Relaxed point defects in Sn4SbTe3 (I4/mmm)

Each is one defect in a periodic cell, named by the atoms that it adds and removes. Nearby atoms may have rearranged, and its site needn't be the most stable one. Unless it was free, the lattice is the bulk crystal's, which may come from another functional.

One interstitial H atom (HSb4Sn16Te12), relaxed in r2SCAN+rVV10 with the lattice free:
33
Lattice="6.3259 6.2312 0.0024 0.0067 6.2297 12.5823 -0.0093 -24.9257 -25.1612" pbc="T T T"
Sn 3.188 -15.576 -15.802
Sn 0.027 -18.68 -15.658
Sn 0.065 -15.556 -12.569
Te 3.121 -15.595 -12.584
Sb 0.245 -12.431 -12.585
Sb 6.211 -12.429 -12.58
Sn 3.286 -12.524 -12.55
Sn 0.048 -12.45 -9.501
Te 3.118 -12.447 -9.435
Te 6.279 -9.328 -9.43
Sn 3.188 -9.339 -9.33
Sn 0.064 -9.34 -6.28
Sb 3.146 -9.344 -6.288
Sn 3.215 -6.232 -6.266
Te 6.284 -6.217 -6.289
Sn 3.192 -3.105 -3.22
Te 6.282 -3.097 -3.152
Sn 0.057 -6.217 -3.058
Te 3.124 -6.214 -3.143
Sn 0.07 -3.123 0.012
Te 3.121 -3.09 -0.004
Sn 2.815 -0.052 0.027
H 4.763 0.014 0.005
Sn 0.03 0.013 3.105
Te 3.115 0.016 3.109
Te 6.283 3.133 3.151
Sn 3.192 3.116 3.252
Sn 0.068 3.124 6.301
Sb 3.15 3.119 6.293
Sn 3.22 6.231 6.322
Te 6.289 6.246 6.282
Te 6.287 9.365 9.428
Te 3.123 6.249 9.475
